Relaxed crystal structures

Pd2AuGaO5 (Pmmm), relaxed in r2SCAN:
{"group": "Pmmm", "cell": {"a": 3.358, "b": 5.237, "c": 6.285}, "sites": [["Pd", "2q", 0, 0, 0.2317], ["Au", "1f", 0.5, 0.5, 0], ["Ga", "1h", 0.5, 0.5, 0.5], ["O", "1g", 0, 0.5, 0.5], ["O", "4v", 0.5, 0.2378, 0.2368]]}

Pd2AuGaO5 (P2/m), relaxed in r2SCAN:
{"group": "P2/m", "cell": {"a": 4.36, "b": 24.713, "c": 4.335, "beta": 89.52}, "sites": [["Au", "1a", 0, 0, 0], ["Pd", "1g", 0.5, 0, 0.5], ["O", "4o", 0.2566, 0.0536, 0.7606], ["Ga", "2j", 0.5, 0.098, 0], ["O", "4o", 0.2579, 0.1426, 0.2462], ["Au", "2i", 0, 0.1957, 0], ["Pd", "2l", 0.5, 0.1967, 0.5], ["O", "4o", 0.2506, 0.2503, 0.2453], ["Pd", "2j", 0.5, 0.3053, 0], ["Pd", "2k", 0, 0.3047, 0.5], ["O", "4o", 0.2412, 0.3578, 0.2446], ["Ga", "2i", 0, 0.4018, 0], ["O", "4o", 0.2447, 0.4469, 0.7599], ["Au", "1e", 0.5, 0.5, 0], ["Pd", "1f", 0, 0.5, 0.5]]}

Pd2AuGaO5 (P-1), relaxed in r2SCAN:
{"group": "P-1", "cell": {"a": 3.033, "b": 8.671, "c": 9.104, "alpha": 100.51, "beta": 82.19, "gamma": 90.51}, "sites": [["Ga", "2i", 0.7873, 0.1063, 0.9152], ["Pd", "2i", 0.3881, 0.2981, 0.7324], ["Pd", "1c", 0, 0.5, 0], ["Pd", "1g", 0, 0.5, 0.5], ["Au", "2i", 0.5915, 0.192, 0.3239], ["O", "2i", 0.5094, 0.6517, 0.4787], ["O", "2i", 0.1104, 0.8565, 0.2947], ["O", "2i", 0.6982, 0.0466, 0.1175], ["O", "2i", 0.2568, 0.2639, 0.948], ["O", "2i", 0.8817, 0.4531, 0.7856]]}

Pd2AuGaO5 (P-3m1), relaxed in r2SCAN:
{"group": "P-3m1", "cell": {"a": 3.037, "c": 27.211}, "sites": [["Pd", "1a", 0, 0, 0], ["O", "2c", 0, 0, 0.0747], ["Ga", "2d", "1/3", "2/3", 0.1099], ["O", "2d", "2/3", "1/3", 0.1466], ["Au", "2d", "2/3", "1/3", 0.2232], ["O", "2d", "2/3", "1/3", 0.2984], ["Pd", "2c", 0, 0, 0.3388], ["O", "2d", "1/3", "2/3", 0.3751], ["O", "2d", "2/3", "1/3", 0.4639], ["Pd", "1b", 0, 0, 0.5]]}

Pd2AuGaO5 (P2/m), relaxed in r2SCAN:
{"group": "P2/m", "cell": {"a": 6.144, "b": 3.02, "c": 11.562, "beta": 85.23}, "sites": [["Pd", "1a", 0, 0, 0], ["Pd", "1e", 0.5, 0.5, 0], ["Ga", "1f", 0, 0.5, 0.5], ["Ga", "1g", 0.5, 0, 0.5], ["Au", "2m", 0.1926, 0, 0.2383], ["Pd", "2n", 0.687, 0.5, 0.2353], ["O", "2m", 0.3024, 0, 0.0622], ["O", "2m", 0.8906, 0, 0.1718], ["O", "2m", 0.4916, 0, 0.2997], ["O", "2m", 0.0286, 0, 0.3886], ["O", "2n", 0.3047, 0.5, 0.5158]]}

Pd2AuGaO5 (Pm), relaxed in r2SCAN:
{"group": "Pm", "cell": {"a": 5.326, "b": 3.058, "c": 28.486, "beta": 85.32}, "sites": [["Au", "1b", 0, 0.5, 0], ["O", "1a", 0.2474, 0, -0.0021], ["O", "1a", 0.7545, 0, -0.0031], ["Pd", "1a", 0.4801, 0, 0.0498], ["Pd", "1b", -0.0422, 0.5, 0.1043], ["O", "1a", 0.2085, 0, 0.1044], ["O", "1a", 0.7072, 0, 0.1041], ["Pd", "1a", 0.4348, 0, 0.1588], ["Au", "1b", -0.0869, 0.5, 0.2095], ["O", "1a", 0.1598, 0, 0.2112], ["O", "1a", 0.6649, 0, 0.211], ["Au", "1a", 0.3694, 0, 0.3101], ["O", "1b", 0.6176, 0.5, 0.3083], ["O", "1b", 0.1228, 0.5, 0.3083], ["Pd", "1b", 0.8475, 0.5, 0.3605], ["Pd", "1a", 0.3233, 0, 0.4158], ["O", "1b", 0.5741, 0.5, 0.415], ["O", "1b", 0.0732, 0.5, 0.415], ["Pd", "1b", 0.8001, 0.5, 0.4691], ["Pd", "1a", 0.277, 0, 0.522], ["O", "1b", 0.5269, 0.5, 0.523], ["O", "1b", 0.0263, 0.5, 0.523], ["Pd", "1b", 0.7526, 0.5, 0.5777], ["Au", "1a", 0.2308, 0, 0.6273], ["O", "1b", 0.4764, 0.5, 0.6296], ["O", "1b", -0.0166, 0.5, 0.6296], ["O", "1a", 0.1798, 0, 0.7337], ["O", "1b", 0.6811, 0.5, 0.7351], ["Ga", "1a", 0.5019, 0, 0.7589], ["Ga", "1b", 0.0018, 0.5, 0.7604], ["O", "1a", 0.8237, 0, 0.8047], ["O", "1b", 0.3166, 0.5, 0.8036], ["Ga", "1a", 0.7941, 0, 0.8678], ["Ga", "1b", 0.2943, 0.5, 0.8667], ["O", "1a", 0.4511, 0, 0.8886], ["O", "1b", -0.0471, 0.5, 0.8898]]}

Pd2AuGaO5 (P21/m), relaxed in r2SCAN:
{"group": "P2_1/m", "cell": {"a": 5.267, "b": 3.11, "c": 14.053, "beta": 84.98}, "sites": [["Ga", "2e", 0.1335, 0.25, 0.9223], ["O", "2e", 0.1996, 0.75, 0.9828], ["O", "2e", 0.417, 0.25, 0.8175], ["O", "2e", 0.9244, 0.25, 0.8157], ["Pd", "2e", 0.6685, 0.75, 0.8168], ["Pd", "2e", 0.2007, 0.25, 0.7049], ["O", "2e", 0.4806, 0.25, 0.5988], ["O", "2e", 0.9733, 0.25, 0.5979], ["Au", "2e", 0.7261, 0.75, 0.6021]]}

Pd2AuGaO5 (P21/m), relaxed in r2SCAN:
{"group": "P2_1/m", "cell": {"a": 5.462, "b": 3.028, "c": 53.75, "beta": 87.25}, "sites": [["Ga", "2e", 0.3845, 0.25, 0.9616], ["Ga", "2e", 0.8628, 0.75, 0.9795], ["O", "2e", 0.6493, 0.25, 0.9805], ["O", "2e", 0.1084, 0.25, 0.9826], ["O", "2e", 0.8973, 0.75, 0.9426], ["O", "2e", 0.3914, 0.75, 0.9424], ["Ga", "2e", 0.9029, 0.25, 0.923], ["Ga", "2e", 0.4155, 0.75, 0.9063], ["O", "2e", 0.6394, 0.25, 0.9031], ["O", "2e", 0.1876, 0.25, 0.9034], ["Au", "2e", 0.094, 0.25, 0.8547], ["O", "2e", 0.3415, 0.75, 0.8571], ["O", "2e", 0.8499, 0.75, 0.8551], ["Pd", "2e", 0.6032, 0.75, 0.8289], ["Pd", "2e", 0.1116, 0.25, 0.8002], ["O", "2e", 0.3622, 0.75, 0.8006], ["O", "2e", 0.8606, 0.75, 0.8001], ["Pd", "2e", 0.6225, 0.75, 0.7718], ["Au", "2e", 0.1338, 0.25, 0.7455], ["O", "2e", 0.3798, 0.75, 0.7447], ["O", "2e", 0.8887, 0.75, 0.7445], ["Au", "2e", 0.659, 0.75, 0.6924], ["O", "2e", 0.904, 0.25, 0.6934], ["O", "2e", 0.413, 0.25, 0.6935], ["Pd", "2e", 0.1713, 0.25, 0.6663], ["Pd", "2e", 0.6851, 0.75, 0.6373], ["O", "2e", 0.9353, 0.25, 0.6378], ["O", "2e", 0.4344, 0.25, 0.6378], ["Pd", "2e", 0.1982, 0.25, 0.6095], ["Pd", "2e", 0.7113, 0.75, 0.5817], ["O", "2e", 0.962, 0.25, 0.5812], ["O", "2e", 0.4611, 0.25, 0.5813], ["Pd", "2e", 0.225, 0.25, 0.5527], ["Au", "2e", 0.7373, 0.75, 0.5266], ["O", "2e", 0.9833, 0.25, 0.5256], ["O", "2e", 0.4923, 0.25, 0.5256]]}

Pd2AuGaO5 (Amm2), relaxed in r2SCAN:
{"group": "Amm2", "cell": {"a": 5.405, "b": 3.06, "c": 84.091}, "sites": [["Pd", "2a", 0, 0, 0], ["Pd", "2a", 0, 0, 0.0364], ["Pd", "2a", 0, 0, 0.0727], ["Pd", "2a", 0, 0, 0.1584], ["Pd", "2a", 0, 0, 0.2441], ["Pd", "2a", 0, 0, 0.9139], ["Pd", "2b", 0.5, 0, 0.4326], ["Pd", "2b", 0.5, 0, 0.5186], ["Pd", "2b", 0.5, 0, 0.5541], ["Pd", "2b", 0.5, 0, 0.6401], ["Pd", "2b", 0.5, 0, 0.6766], ["Pd", "2b", 0.5, 0, 0.7628], ["Au", "2a", 0, 0, 0.1233], ["Au", "2a", 0, 0, 0.1934], ["Au", "2a", 0, 0, 0.9494], ["Au", "2b", 0.5, 0, 0.4833], ["Au", "2b", 0.5, 0, 0.5894], ["Au", "2b", 0.5, 0, 0.7273], ["Ga", "2a", 0, 0, 0.2794], ["Ga", "2a", 0, 0, 0.3508], ["Ga", "2a", 0, 0, 0.815], ["Ga", "2b", 0.5, 0, 0.3259], ["Ga", "2b", 0.5, 0, 0.3972], ["Ga", "2b", 0.5, 0, 0.8616], ["O", "2a", 0, 0, 0.7896], ["O", "2a", 0, 0, 0.8384], ["O", "2b", 0.5, 0, 0.8382], ["O", "2b", 0.5, 0, 0.887], ["O", "4c", 0.2275, 0, 0.3132], ["O", "4c", 0.2454, 0, 0.45], ["O", "4c", 0.2454, 0, 0.6227], ["O", "4c", 0.2454, 0, 0.6941], ["O", "4c", 0.2483, 0, 0.2627], ["O", "4c", 0.2503, 0, 0.0183], ["O", "4c", 0.2504, 0, 0.0544], ["O", "4c", 0.2498, 0, 0.6584], ["O", "4c", 0.2517, 0, 0.414], ["O", "4c", 0.2547, 0, 0.0901], ["O", "4c", 0.2546, 0, 0.2267], ["O", "4c", 0.2547, 0, 0.9826], ["O", "4c", 0.2725, 0, 0.3634]]}

Pd2AuGaO5 (Pm), relaxed in r2SCAN:
{"group": "Pm", "cell": {"a": 5.29, "b": 3.108, "c": 14.061, "beta": 84.88}, "sites": [["Ga", "1a", 0.1335, 0, 0.9223], ["O", "1b", 0.2068, 0.5, 0.9799], ["O", "1a", 0.4188, 0, 0.8155], ["O", "1a", 0.9248, 0, 0.8155], ["Pd", "1b", 0.6696, 0.5, 0.8137], ["Pd", "1a", 0.2003, 0, 0.7054], ["O", "1a", 0.478, 0, 0.5958], ["O", "1a", 0.9756, 0, 0.5955], ["Pd", "1b", 0.7264, 0.5, 0.5974], ["Pd", "1a", 0.2532, 0, 0.4854], ["O", "1a", 0.5328, 0, 0.3796], ["O", "1a", 0.0238, 0, 0.3799], ["Au", "1b", 0.7773, 0.5, 0.3839], ["Ga", "1b", 0.8641, 0.5, 0.0814], ["O", "1a", 0.81, 0, 0.019], ["O", "1b", 0.5716, 0.5, 0.1768], ["O", "1b", 0.0826, 0.5, 0.1826], ["Au", "1a", 0.3297, 0, 0.1773]]}

Pd3Ga2O6 (C2/m), relaxed in r2SCAN:
{"group": "C2/m", "cell": {"a": 16.729, "b": 3.141, "c": 5.218, "beta": 99.81}, "sites": [["Pd", "2a", 0, 0, 0], ["Pd", "4i", 0.593, 0, 0.543], ["Ga", "4i", 0.1847, 0, 0.0813], ["O", "4i", 0.735, 0, 0.1871], ["O", "4i", 0.0957, 0, 0.2938], ["O", "4i", 0.0932, 0, 0.7978]]}

Pd2AuGaO5 (P21/m), relaxed in r2SCAN+rVV10:
{"group": "P2_1/m", "cell": {"a": 5.25, "b": 3.101, "c": 13.838, "beta": 85.49}, "sites": [["Ga", "2e", 0.1397, 0.25, 0.9229], ["O", "2e", 0.2024, 0.75, 0.9853], ["O", "2e", 0.4219, 0.25, 0.8177], ["O", "2e", 0.9298, 0.25, 0.8142], ["Pd", "2e", 0.6738, 0.75, 0.8161], ["Pd", "2e", 0.2048, 0.25, 0.703], ["O", "2e", 0.4824, 0.25, 0.5958], ["O", "2e", 0.9767, 0.25, 0.5944], ["Au", "2e", 0.7287, 0.75, 0.5991]]}

Pd2AuGaO5 (P21/m), relaxed in r2SCAN+rVV10:
{"group": "P2_1/m", "cell": {"a": 5.45, "b": 3.02, "c": 52.942, "beta": 87.2}, "sites": [["Ga", "2e", 0.384, 0.25, 0.961], ["Ga", "2e", 0.861, 0.75, 0.9795], ["O", "2e", 0.6471, 0.25, 0.9805], ["O", "2e", 0.1077, 0.25, 0.9823], ["O", "2e", 0.8966, 0.75, 0.9421], ["O", "2e", 0.3927, 0.75, 0.9415], ["Ga", "2e", 0.9015, 0.25, 0.9223], ["Ga", "2e", 0.417, 0.75, 0.9047], ["O", "2e", 0.6416, 0.25, 0.9016], ["O", "2e", 0.1875, 0.25, 0.9026], ["Au", "2e", 0.096, 0.25, 0.8549], ["O", "2e", 0.345, 0.75, 0.8577], ["O", "2e", 0.8516, 0.75, 0.8553], ["Pd", "2e", 0.6049, 0.75, 0.829], ["Pd", "2e", 0.1123, 0.25, 0.8], ["O", "2e", 0.3627, 0.75, 0.8004], ["O", "2e", 0.8615, 0.75, 0.7997], ["Pd", "2e", 0.6228, 0.75, 0.7713], ["Au", "2e", 0.134, 0.25, 0.7447], ["O", "2e", 0.3808, 0.75, 0.7438], ["O", "2e", 0.8881, 0.75, 0.7436], ["Au", "2e", 0.658, 0.75, 0.6933], ["O", "2e", 0.9037, 0.25, 0.6943], ["O", "2e", 0.4112, 0.25, 0.6943], ["Pd", "2e", 0.1706, 0.25, 0.6669], ["Pd", "2e", 0.6845, 0.75, 0.6376], ["O", "2e", 0.9345, 0.25, 0.638], ["O", "2e", 0.4341, 0.25, 0.638], ["Pd", "2e", 0.1979, 0.25, 0.6095], ["Pd", "2e", 0.7112, 0.75, 0.5815], ["O", "2e", 0.9616, 0.25, 0.581], ["O", "2e", 0.4612, 0.25, 0.581], ["Pd", "2e", 0.2251, 0.25, 0.5521], ["Au", "2e", 0.7376, 0.75, 0.5258], ["O", "2e", 0.9844, 0.25, 0.5247], ["O", "2e", 0.4919, 0.25, 0.5247]]}

Pd2AuGaO5 (Pm), relaxed in r2SCAN:
{"group": "Pm", "cell": {"a": 5.386, "b": 3.013, "c": 13.744, "beta": 93.48}, "sites": [["Ga", "1b", 0.829, 0.5, 0.933], ["Ga", "1a", 0.218, 0, 0.0551], ["O", "1a", 0.0916, 0, 0.9211], ["O", "1a", 0.622, 0, 0.912], ["O", "1b", 0.9549, 0.5, 0.0678], ["O", "1b", 0.4239, 0.5, 0.0788], ["Pd", "1a", 0.3326, 0, 0.8136], ["Pd", "1b", 0.81, 0.5, 0.706], ["O", "1a", 0.0602, 0, 0.7056], ["O", "1a", 0.5587, 0, 0.7026], ["Pd", "1a", 0.2885, 0, 0.5915], ["Au", "1b", 0.7708, 0.5, 0.4874], ["O", "1a", 1.0187, 0, 0.4842], ["O", "1a", 0.5218, 0, 0.4835], ["Pd", "1b", 0.7157, 0.5, 0.177], ["Au", "1a", 0.2393, 0, 0.2799], ["O", "1b", 0.9919, 0.5, 0.2811], ["O", "1b", 0.4886, 0.5, 0.2861]]}

Pd2AuGaO5 (C2/m), relaxed in r2SCAN:
{"group": "C2/m", "cell": {"a": 80.675, "b": 3.033, "c": 5.443, "beta": 85.23}, "sites": [["Ga", "4i", 0.0117, 0, 0.2346], ["Ga", "4i", 0.5259, 0, 0.696], ["O", "4i", 0.0253, 0, 0.4853], ["O", "4i", 0.0265, 0, 0.9556], ["O", "4i", 0.4989, 0, 0.2453], ["O", "4i", 0.5503, 0, 0.7373], ["Ga", "4i", 0.0505, 0, 0.9891], ["O", "4i", 0.5529, 0, 0.1934], ["Pd", "4i", 0.5685, 0, 0.4568], ["Pd", "4i", 0.0867, 0, 0.9428], ["O", "4i", 0.5874, 0, 0.1916], ["O", "4i", 0.5867, 0, 0.6943], ["Pd", "4i", 0.6061, 0, 0.4246], ["Au", "4i", 0.1236, 0, 0.9056], ["O", "4i", 0.6244, 0, 0.1504], ["O", "4i", 0.6241, 0, 0.6595], ["Au", "4i", 0.659, 0, 0.3623], ["O", "4i", 0.1584, 0, 0.1172], ["O", "4i", 0.1584, 0, 0.609], ["Pd", "4i", 0.1766, 0, 0.8405], ["Pd", "4i", 0.6956, 0, 0.3169], ["O", "4i", 0.1956, 0, 0.0663], ["O", "4i", 0.1956, 0, 0.5676], ["Pd", "4i", 0.2147, 0, 0.7934], ["Au", "4i", 0.7323, 0, 0.2717], ["O", "4i", 0.2329, 0, 0.0251], ["O", "4i", 0.2329, 0, 0.5168]]}

Pd2AuGaO5 (C2/m), relaxed in r2SCAN:
{"group": "C2/m", "cell": {"a": 44.814, "b": 3.014, "c": 6.242, "beta": 92.34}, "sites": [["Pd", "4i", 0.0276, 0, 0.1074], ["Pd", "4i", 0.0979, 0, 0.4823], ["Pd", "4i", 0.4037, 0, 0.019], ["Pd", "4i", 0.4702, 0, 0.3792], ["Au", "4i", 0.1678, 0, 0.823], ["Au", "4i", 0.2775, 0, 0.0591], ["Ga", "4i", 0.2214, 0, 0.4384], ["Ga", "4i", 0.3365, 0, 0.688], ["O", "4i", 0.0842, 0, 0.1706], ["O", "4i", 0.1095, 0, 0.796], ["O", "4i", 0.1556, 0, 0.1289], ["O", "4i", 0.1796, 0, 0.5111], ["O", "4i", 0.2647, 0, 0.3695], ["O", "4i", 0.2902, 0, 0.7502], ["O", "4i", 0.3734, 0, 0.5473], ["O", "4i", 0.4306, 0, 0.4982], ["O", "4i", 0.457, 0, 0.0736], ["O", "4i", 0.4861, 0, 0.6957]]}

Pd2AuGaO5 (C2/m), relaxed in r2SCAN:
{"group": "C2/m", "cell": {"a": 88.384, "b": 3.03, "c": 6.278, "beta": 92.63}, "sites": [["O", "4i", 0.5033, 0, 0.3033], ["O", "4i", 0.0144, 0, 0.9514], ["Pd", "4i", 0.0174, 0, 0.2597], ["Pd", "4i", 0.519, 0, 0.7648], ["O", "4i", 0.0234, 0, 0.5714], ["O", "4i", 0.532, 0, 0.2559], ["O", "4i", 0.5434, 0, 0.8161], ["Pd", "4i", 0.5513, 0, 0.1254], ["Pd", "4i", 0.052, 0, 0.6331], ["O", "4i", 0.5595, 0, 0.4424], ["O", "4i", 0.5735, 0, 0.0502], ["Pd", "4i", 0.0803, 0, 0.8542], ["Pd", "4i", 0.5815, 0, 0.3689], ["O", "4i", 0.588, 0, 0.675], ["O", "4i", 0.6016, 0, 0.2493], ["O", "4i", 0.1093, 0, 0.9178], ["Pd", "4i", 0.6155, 0, 0.7302], ["Pd", "4i", 0.116, 0, 0.2309], ["O", "4i", 0.122, 0, 0.5458], ["O", "4i", 0.6305, 0, 0.2027], ["O", "4i", 0.1454, 0, 0.8817], ["Ga", "4i", 0.6492, 0, 0.0636], ["Au", "4i", 0.1513, 0, 0.5756], ["O", "4i", 0.1572, 0, 0.2649], ["O", "4i", 0.6727, 0, 1.0075], ["Ga", "4i", 0.1783, 0, 0.1946], ["Au", "4i", 0.6789, 0, 0.698], ["O", "4i", 0.6856, 0, 0.3881], ["O", "4i", 0.2007, 0, 0.131], ["Ga", "4i", 0.7071, 0, 0.3187], ["Au", "4i", 0.2072, 0, 0.8197], ["O", "4i", 0.214, 0, 0.509], ["O", "4i", 0.729, 0, 0.2515], ["Ga", "4i", 0.2357, 0, 0.4399], ["Au", "4i", 0.7357, 0, 0.9401], ["O", "4i", 0.7425, 0, 0.6288]]}

Pd2AuGaO5 (C2/m), relaxed in r2SCAN+rVV10:
{"group": "C2/m", "cell": {"a": 44.553, "b": 3.003, "c": 6.223, "beta": 92.76}, "sites": [["Pd", "4i", 0.0277, 0, 0.1074], ["Pd", "4i", 0.098, 0, 0.483], ["Pd", "4i", 0.4034, 0, 0.0181], ["Pd", "4i", 0.4702, 0, 0.3791], ["Au", "4i", 0.1676, 0, 0.8223], ["Au", "4i", 0.2776, 0, 0.0596], ["Ga", "4i", 0.2213, 0, 0.4381], ["Ga", "4i", 0.3366, 0, 0.689], ["O", "4i", 0.0842, 0, 0.171], ["O", "4i", 0.1099, 0, 0.7969], ["O", "4i", 0.155, 0, 0.1275], ["O", "4i", 0.1796, 0, 0.511], ["O", "4i", 0.2647, 0, 0.3691], ["O", "4i", 0.2905, 0, 0.7514], ["O", "4i", 0.3732, 0, 0.5446], ["O", "4i", 0.4307, 0, 0.4991], ["O", "4i", 0.4567, 0, 0.0731], ["O", "4i", 0.4861, 0, 0.6962]]}
